Relaxed point defects in Y2O3 (Pnma)

Each is one defect in a periodic cell, named by the atoms that it adds and removes. Nearby atoms may have rearranged, and its site needn't be the most stable one. Unless it was free, the lattice is the bulk crystal's, which may come from another functional.

One interstitial C atom (CO72Y48, charge +2), loosely relaxed in r2SCAN:
121
Lattice="5.9752 -9.9441 0 5.9752 9.9441 0 0 0 12.9259" pbc="T T T"
O 6.759 -3.667 0.275
C 5.947 -2.487 0.329
O 6.757 -1.304 0.278
Y 4.218 -4.166 0.724
Y 4.218 -0.807 0.726
Y 10.461 -0.782 0.693
Y 4.396 2.497 0.682
Y 10.372 2.475 0.683
Y 4.487 5.754 0.694
O 0.808 -0.84 0.824
O 6.784 5.81 0.823
O 6.767 -7.436 0.86
O 6.766 2.464 0.859
O 8.976 0.765 1.292
O 3.001 4.207 1.291
O 3.02 -2.486 1.449
O 9.156 -2.486 1.358
O 3.068 0.883 1.452
O 9.043 4.088 1.452
Y 7.072 -2.486 2.503
Y 1.063 0.811 2.606
Y 7.038 4.161 2.605
Y 7.046 7.458 2.627
Y 7.045 -5.905 2.668
O 5.294 -4.275 2.73
O 5.293 -0.698 2.732
Y 7.045 0.933 2.668
O 5.17 -7.521 2.861
O 11.18 -0.814 2.86
O 5.169 2.548 2.861
O 5.206 5.784 2.86
O 8.205 -4.161 3.583
O 2.253 -0.827 3.648
O 8.205 -0.812 3.583
O 8.227 5.797 3.648
O 2.222 2.467 3.673
O 8.197 2.505 3.673
Y 4.069 -5.826 3.929
Y 4.135 -2.488 3.922
Y 10.035 -2.487 3.91
Y 4.068 0.854 3.93
Y 10.056 0.808 3.979
Y 4.08 4.163 3.98
O 6.181 -2.486 4.913
O 6.164 -5.821 5.018
O 6.164 0.849 5.017
O 6.14 -9.135 5.091
O 6.139 4.162 5.094
O 6.152 7.458 5.06
O 3.873 -4.116 5.642
O 3.873 -0.856 5.642
O 9.79 -0.843 5.645
O 3.814 5.814 5.645
O 3.828 2.472 5.678
O 9.803 2.499 5.677
Y 7.417 -4.138 5.77
Y 1.466 -0.837 5.827
Y 7.416 -0.834 5.77
Y 7.44 5.809 5.826
Y 7.419 -7.467 5.868
Y 7.418 2.494 5.868
Y 4.559 -5.797 7.147
Y 4.557 0.825 7.148
Y 10.54 0.84 7.129
Y 4.565 4.132 7.129
Y 4.519 7.457 7.134
Y 4.538 -2.487 7.176
O 8.14 -5.773 7.266
O 2.181 -2.487 7.321
O 8.121 -2.486 7.261
O 2.19 0.792 7.307
O 8.141 0.8 7.267
O 8.165 4.179 7.306
O 5.876 -7.448 7.831
O 5.877 2.476 7.831
O 5.826 -4.134 7.89
O 5.829 -0.838 7.884
O 5.798 5.812 7.927
O 5.797 9.103 7.926
Y 7.865 -4.18 8.98
Y 7.863 -0.794 8.981
Y 1.94 -0.833 9.058
Y 1.916 2.478 9.06
Y 7.891 2.493 9.06
Y 7.916 5.803 9.057
O 3.776 -5.77 9.337
O 3.776 0.797 9.337
O 9.764 0.919 9.253
O 3.788 4.053 9.253
O 3.792 -2.485 9.364
O 9.683 -2.485 9.351
O 6.704 -5.819 10.107
O 0.779 0.819 10.101
O 6.704 0.846 10.107
O 6.754 4.152 10.101
O 6.743 7.457 10.135
O 6.814 -2.486 10.164
Y 10.915 -0.773 10.288
Y 4.939 5.745 10.287
Y 4.88 -7.446 10.405
Y 4.931 -4.171 10.417
Y 4.931 -0.801 10.418
Y 4.879 2.474 10.404
O 8.923 -4.395 11.349
O 8.925 -0.576 11.351
O 2.793 2.489 11.519
O 8.768 2.482 11.519
O 2.823 -4.137 11.592
O 2.824 -0.835 11.592
Y 8.293 -2.486 11.925
O 11.152 0.87 12.138
O 5.176 4.102 12.137
O 4.937 7.457 12.088
O 5.123 -5.785 12.199
O 5.044 -2.485 12.156
O 5.123 0.813 12.199
Y 7.508 -5.799 12.286
Y 1.496 -2.486 12.278
Y 7.509 0.826 12.285
Y 1.518 0.851 12.296
Y 7.494 4.12 12.295

One interstitial C atom (CO72Y48, charge +4), loosely relaxed in r2SCAN:
121
Lattice="5.9752 -9.9441 0 5.9752 9.9441 0 0 0 12.9259" pbc="T T T"
Y 10.772 -0.83 0.496
Y 4.457 -7.416 0.593
Y 4.428 -4.136 0.645
Y 4.427 2.478 0.644
Y 4.456 5.756 0.592
Y 4.21 -0.829 0.711
O 6.795 -7.442 0.802
O 0.971 -0.83 0.78
O 6.794 5.783 0.802
O 6.846 -4.121 0.86
O 6.846 2.46 0.861
O 7.185 -0.828 1.084
O 3.081 -2.547 1.406
O 9.057 -2.042 1.392
O 9.057 0.385 1.393
O 3.08 0.888 1.405
O 9.137 4.129 1.411
O 3.161 4.156 1.412
C 8.435 -0.829 1.73
Y 1.086 0.826 2.548
Y 7.062 7.46 2.549
Y 7.087 -5.87 2.556
Y 7.088 4.209 2.554
Y 6.825 -2.678 2.701
Y 6.825 1.019 2.702
O 5.179 -7.524 2.791
O 5.146 -4.147 2.839
O 5.139 -0.829 2.778
O 11.236 -0.83 2.789
O 5.146 2.488 2.839
O 5.179 5.865 2.791
O 8.285 -0.829 3.147
O 8.205 -4.135 3.592
O 2.206 -0.829 3.65
O 2.2 2.451 3.648
O 8.205 2.475 3.592
O 8.175 5.833 3.648
Y 4.082 -5.814 3.892
Y 3.985 -2.482 3.948
Y 4.08 4.155 3.894
Y 10.09 -2.506 3.959
Y 3.985 0.823 3.95
Y 10.092 0.847 3.958
O 6.216 -2.472 4.924
O 6.215 0.812 4.924
O 6.14 -5.808 5.003
O 6.141 4.149 5.001
O 6.065 -9.134 5.127
O 6.065 7.475 5.126
O 9.615 -0.829 5.523
O 9.782 2.504 5.636
O 3.807 5.783 5.635
O 3.824 -4.11 5.651
O 3.837 -0.83 5.656
O 3.825 2.45 5.652
Y 7.389 -7.464 5.817
Y 7.424 -4.159 5.794
Y 1.412 -0.829 5.841
Y 7.423 2.499 5.794
Y 7.389 5.806 5.816
Y 7.32 -0.829 5.954
Y 4.523 -5.789 7.117
Y 10.487 0.842 7.12
Y 4.522 4.132 7.116
Y 4.51 7.443 7.12
Y 4.503 -2.494 7.168
Y 4.503 0.834 7.168
O 8.118 -5.817 7.264
O 2.145 -2.475 7.296
O 8.124 -2.515 7.286
O 2.146 0.816 7.297
O 8.124 0.856 7.286
O 8.117 4.158 7.263
O 5.87 -0.83 7.788
O 5.785 -7.457 7.89
O 5.807 -4.143 7.871
O 5.808 2.485 7.869
O 5.785 5.799 7.891
O 5.755 9.114 7.893
Y 7.859 -4.153 8.979
Y 1.924 -0.829 9.034
Y 1.893 2.49 9.006
Y 7.859 2.493 8.981
Y 7.87 5.795 9.007
Y 7.877 -0.83 9.092
O 3.744 -5.796 9.301
O 3.76 -2.473 9.329
O 9.721 -2.5 9.301
O 3.76 0.815 9.329
O 9.72 0.841 9.3
O 3.745 4.135 9.301
O 6.75 -5.8 10.102
O 6.72 -2.521 10.106
O 0.779 0.833 10.085
O 6.719 0.862 10.104
O 6.751 4.141 10.102
O 6.753 7.452 10.085
Y 10.885 -0.829 10.243
Y 4.9 -7.454 10.314
Y 4.901 5.793 10.315
Y 4.89 -4.161 10.35
Y 4.892 2.502 10.353
Y 4.881 -0.83 10.457
O 8.746 -0.829 11.429
O 2.903 -4.157 11.564
O 8.866 -4.125 11.62
O 2.857 -0.83 11.551
O 2.903 2.496 11.564
O 8.867 2.467 11.622
O 5.173 -5.805 12.141
O 11.157 0.839 12.109
O 5.173 4.146 12.141
O 5.182 7.446 12.109
Y 1.597 -2.528 12.229
Y 7.537 -2.506 12.218
O 5.219 -2.384 12.24
O 5.218 0.725 12.24
Y 7.535 0.849 12.215
Y 1.597 0.867 12.229
Y 7.549 -5.8 12.276
Y 7.547 4.139 12.276

One interstitial C atom (CO72Y48), loosely relaxed in r2SCAN:
121
Lattice="5.9752 -9.9441 0 5.9752 9.9441 0 0 0 12.9259" pbc="T T T"
Y 10.025 -0.802 0.463
Y 4.372 2.529 0.645
Y 4.447 -4.179 0.668
Y 4.406 -0.829 0.652
Y 10.402 2.459 0.683
Y 4.525 5.921 0.746
O 6.796 -7.466 0.828
O 6.74 -4.196 0.776
O 6.745 -0.83 0.763
O 6.701 2.537 0.774
O 6.896 5.793 0.821
O 0.745 -1.043 1.099
O 8.888 -2.552 1.198
O 8.877 0.942 1.177
O 3.059 0.818 1.325
O 3.126 4.197 1.341
O 9.108 4.112 1.369
O 3.309 -2.517 1.514
C 5.591 8.39 1.912
Y 7.086 -5.79 2.527
Y 7.113 -2.504 2.54
O 11.012 -0.369 2.545
Y 7.031 0.789 2.509
Y 7.058 4.023 2.546
Y 1.099 0.868 2.632
Y 7.38 7.229 2.646
O 5.195 2.434 2.849
O 5.192 -7.413 2.853
O 5.261 -4.169 2.86
O 5.245 -0.783 2.857
O 5.278 5.59 2.869
O 8.257 -4.154 3.592
O 8.245 -0.799 3.567
O 8.179 2.397 3.647
O 2.238 2.509 3.63
O 2.294 -0.803 3.658
O 8.261 5.535 3.734
Y 10.298 -2.485 3.824
Y 4.112 -5.777 3.947
Y 4.075 4.111 3.934
Y 4.227 -2.463 3.963
Y 4.102 0.821 3.962
Y 10.006 0.925 3.979
O 6.181 -9.133 4.989
O 6.224 -2.483 4.985
O 6.251 7.437 4.951
O 6.152 -5.781 5.101
O 6.11 0.803 5.15
O 6.089 4.101 5.181
O 9.869 -0.836 5.603
O 3.872 5.839 5.615
O 3.878 -4.101 5.702
O 3.862 -0.867 5.687
O 3.798 2.459 5.68
O 9.811 2.489 5.675
Y 7.411 -7.454 5.825
Y 7.492 -4.135 5.76
Y 1.493 -0.842 5.791
Y 7.474 -0.841 5.769
Y 7.404 2.469 5.844
Y 7.438 5.759 5.855
Y 4.567 -5.793 7.144
Y 4.569 0.814 7.14
Y 10.529 0.817 7.149
Y 4.559 4.138 7.12
Y 4.518 7.45 7.128
Y 4.532 -2.49 7.194
O 8.127 -2.488 7.248
O 8.146 -5.765 7.26
O 2.148 -2.49 7.283
O 2.162 0.799 7.271
O 8.166 0.793 7.266
O 8.157 4.135 7.294
O 5.863 -7.474 7.82
O 5.813 -0.838 7.908
O 5.836 2.478 7.875
O 5.825 5.807 7.863
O 5.807 9.102 7.891
O 5.771 -4.142 7.982
Y 7.844 -4.152 9.037
Y 1.895 -0.827 8.995
Y 7.861 -0.832 9.031
Y 1.901 2.48 9.028
Y 7.897 2.486 9.056
Y 7.848 5.798 9.057
O 3.757 -5.827 9.3
O 3.714 -2.454 9.323
O 9.718 -2.476 9.262
O 3.735 0.812 9.314
O 9.75 0.829 9.291
O 3.743 4.097 9.289
O 6.716 -5.852 10.083
O 6.681 -2.466 10.063
O 0.781 0.817 10.093
O 6.703 0.832 10.054
O 6.709 4.128 10.086
O 6.739 7.48 10.081
Y 4.86 -4.153 10.342
Y 10.89 -0.849 10.309
Y 4.885 2.479 10.349
Y 4.884 -7.466 10.39
Y 4.881 -0.833 10.363
Y 4.821 5.782 10.385
O 8.675 -4.139 11.337
O 2.763 -4.137 11.441
O 8.717 -0.834 11.435
O 8.747 2.479 11.428
O 2.808 2.47 11.524
O 2.799 -0.848 11.671
O 5.109 7.45 12.033
O 5.115 -5.841 12.1
O 5.098 -2.52 12.094
O 5.103 0.849 12.085
O 11.132 0.797 12.118
O 5.106 4.231 12.118
Y 7.433 -2.521 12.231
Y 7.43 0.867 12.234
Y 7.475 7.427 12.246
Y 7.528 -5.792 12.253
Y 1.552 0.851 12.294
Y 7.512 4.14 12.258

One interstitial C atom (CO72Y48, charge +1, atomic moments summing to 0.8 μB), loosely relaxed in r2SCAN:
121
Lattice="5.9752 -9.9441 0 5.9752 9.9441 0 0 0 12.9259" pbc="T T T"
Y 9.967 -0.807 0.396
Y 4.379 2.507 0.649
Y 4.449 -4.189 0.673
Y 4.399 -0.841 0.661
Y 10.412 2.451 0.692
Y 4.512 5.855 0.723
O 6.807 -7.461 0.832
O 6.769 -4.168 0.789
O 6.781 -0.858 0.768
O 6.71 2.515 0.777
O 6.877 5.798 0.812
O 0.743 -0.948 1.061
O 8.896 0.914 1.185
O 9.014 -2.541 1.344
O 3.076 0.817 1.342
O 3.127 4.179 1.347
O 9.094 4.104 1.353
O 3.274 -2.534 1.514
C 5.703 8.558 1.918
Y 7.083 -5.76 2.535
O 11.058 -0.309 2.494
Y 7.041 0.778 2.52
Y 7.061 3.992 2.542
Y 7.107 -2.493 2.559
Y 1.146 0.939 2.638
Y 7.36 7.16 2.635
O 5.255 -0.793 2.847
O 5.199 -7.396 2.858
O 5.257 -4.165 2.855
O 5.207 2.433 2.851
O 5.271 5.62 2.854
O 8.255 -4.147 3.609
O 2.287 -0.816 3.626
O 8.259 -0.798 3.583
O 8.19 2.391 3.646
O 2.25 2.552 3.64
O 8.255 5.526 3.724
Y 10.197 -2.537 3.846
Y 4.082 4.099 3.93
Y 4.118 -5.774 3.956
Y 4.214 -2.461 3.962
Y 4.112 0.813 3.96
Y 10.016 0.936 3.998
O 6.248 7.439 4.867
O 6.191 -9.122 4.958
O 6.222 -2.48 4.978
O 6.141 -5.781 5.114
O 6.115 0.802 5.131
O 6.084 4.102 5.168
O 9.879 -0.84 5.606
O 3.87 5.854 5.608
O 3.864 -4.097 5.695
O 3.856 -0.862 5.673
Y 1.483 -0.844 5.741
O 3.801 2.455 5.68
O 9.807 2.483 5.674
Y 7.414 -7.453 5.835
Y 7.471 -4.138 5.775
Y 7.466 -0.838 5.78
Y 7.398 2.471 5.846
Y 7.419 5.766 5.846
Y 4.564 -5.797 7.144
Y 4.558 0.818 7.143
Y 4.557 4.135 7.121
Y 4.506 7.454 7.138
Y 4.526 -2.492 7.186
Y 10.521 0.82 7.159
O 8.152 -5.766 7.262
O 2.126 -2.476 7.264
O 8.125 -2.488 7.255
O 2.147 0.783 7.26
O 8.162 0.796 7.267
O 8.151 4.142 7.286
O 5.862 -7.476 7.827
O 5.808 -0.84 7.902
O 5.831 2.478 7.879
O 5.82 5.811 7.854
O 5.779 9.102 7.928
O 5.779 -4.141 7.968
Y 7.851 -4.158 9.041
Y 1.887 -0.829 8.969
Y 7.854 -0.835 9.026
Y 1.901 2.476 9.032
Y 7.845 5.79 9.044
Y 7.897 2.483 9.054
O 3.758 -5.827 9.301
O 3.705 -2.46 9.314
O 9.713 -2.485 9.276
O 3.728 0.808 9.314
O 9.743 0.824 9.297
O 3.746 4.105 9.296
O 6.719 -5.847 10.085
O 6.681 -2.473 10.074
O 0.778 0.814 10.095
O 6.695 0.826 10.055
O 6.711 4.13 10.083
O 6.735 7.472 10.082
Y 4.859 -4.158 10.346
Y 10.903 -0.847 10.291
Y 4.883 2.48 10.349
Y 4.876 -7.467 10.393
Y 4.864 -0.835 10.369
Y 4.828 5.782 10.383
O 2.765 -4.145 11.438
O 8.701 -4.136 11.381
O 8.746 2.472 11.431
O 8.707 -0.838 11.452
O 2.808 2.47 11.522
O 2.801 -0.852 11.691
O 5.117 -5.844 12.112
O 5.091 -2.528 12.107
O 5.101 0.828 12.099
O 11.129 0.783 12.125
O 5.11 4.203 12.115
O 5.114 7.461 12.071
Y 7.411 -2.537 12.225
Y 7.411 0.875 12.228
Y 7.489 7.412 12.222
Y 7.525 -5.794 12.255
Y 1.549 0.854 12.287
Y 7.518 4.131 12.256

One interstitial C atom (CO72Y48, charge +3, atomic moments summing to 0.7 μB), loosely relaxed in r2SCAN:
121
Lattice="5.9752 -9.9441 0 5.9752 9.9441 0 0 0 12.9259" pbc="T T T"
C 6.017 -2.486 0.167
O 6.724 -3.64 0.295
O 6.724 -1.332 0.295
Y 4.162 -4.217 0.718
Y 4.161 -0.755 0.719
Y 10.471 -0.783 0.715
Y 4.394 2.512 0.674
Y 10.368 2.46 0.674
Y 4.496 5.753 0.715
O 0.828 -0.855 0.827
O 6.803 5.827 0.826
O 6.758 -7.448 0.857
O 6.758 2.475 0.857
O 9.135 -2.487 1.328
O 8.957 0.75 1.28
O 2.981 4.221 1.279
O 3.056 0.908 1.448
O 9.031 4.064 1.449
O 3.076 -2.486 1.476
Y 7.134 -2.486 2.568
Y 1.062 0.811 2.62
Y 7.037 4.161 2.619
Y 7.073 7.458 2.631
Y 7.048 -5.913 2.671
O 5.307 -4.236 2.691
O 5.307 -0.737 2.692
Y 7.048 0.941 2.672
O 5.167 -7.522 2.856
O 11.19 -0.812 2.861
O 5.167 2.55 2.856
O 5.215 5.784 2.86
O 8.225 -4.161 3.59
O 2.274 -0.816 3.642
O 8.225 -0.812 3.59
O 8.249 5.788 3.642
O 2.231 2.468 3.673
O 8.206 2.504 3.672
Y 4.084 -5.823 3.933
Y 4.149 -2.486 3.911
Y 4.084 0.851 3.932
Y 10.088 -2.486 3.955
Y 10.064 0.809 3.993
Y 4.09 4.163 3.992
O 6.221 -2.487 4.883
O 6.177 -5.814 4.998
O 6.176 0.841 4.998
O 6.174 7.458 5.035
O 6.148 -9.137 5.082
O 6.148 4.164 5.083
O 3.893 -4.116 5.639
O 3.893 -0.856 5.639
O 9.802 -0.853 5.661
O 3.832 2.471 5.678
O 9.808 2.501 5.678
O 3.826 5.825 5.661
Y 7.432 -4.143 5.779
Y 1.477 -0.842 5.813
Y 7.431 -0.83 5.78
Y 7.452 5.814 5.813
Y 7.414 -7.467 5.866
Y 7.415 2.494 5.867
Y 10.539 0.834 7.137
Y 4.565 4.138 7.137
Y 4.555 -5.794 7.154
Y 4.526 -2.487 7.188
Y 4.554 0.821 7.154
Y 4.511 7.457 7.174
O 8.134 -5.772 7.268
O 2.175 -2.486 7.312
O 8.106 -2.487 7.274
O 2.186 0.785 7.298
O 8.134 0.799 7.268
O 8.162 4.186 7.298
O 5.872 -7.449 7.822
O 5.872 2.477 7.823
O 5.803 -4.131 7.933
O 5.804 -0.841 7.931
O 5.788 5.813 7.95
O 5.787 9.102 7.949
Y 7.858 -4.179 8.998
Y 1.922 -0.835 9.04
Y 7.857 -0.794 8.998
Y 7.878 2.497 9.05
Y 7.898 5.806 9.04
Y 1.902 2.473 9.051
O 3.761 -5.779 9.337
O 3.761 0.806 9.338
O 9.756 0.93 9.252
O 3.78 4.04 9.252
O 3.771 -2.485 9.372
O 9.666 -2.486 9.369
O 6.692 -5.834 10.104
O 0.773 0.816 10.104
O 6.692 0.861 10.104
O 6.748 4.156 10.104
O 6.732 7.457 10.143
O 6.795 -2.486 10.216
Y 10.904 -0.766 10.282
Y 4.928 5.737 10.281
Y 4.879 -7.449 10.403
Y 4.921 -4.183 10.386
Y 4.922 -0.79 10.387
Y 4.879 2.476 10.403
O 8.891 -4.406 11.319
O 8.892 -0.567 11.321
O 2.796 2.482 11.522
O 8.771 2.489 11.523
O 2.834 -4.136 11.614
O 2.835 -0.836 11.615
Y 8.365 -2.487 11.922
O 11.142 0.847 12.141
O 5.167 4.125 12.141
O 4.91 7.457 12.092
O 5.128 -5.78 12.209
O 5.021 -2.486 12.179
O 5.128 0.808 12.209
Y 7.509 -5.821 12.27
Y 7.51 0.848 12.27
Y 1.505 0.853 12.291
Y 7.48 4.119 12.291
Y 7.464 7.458 12.261
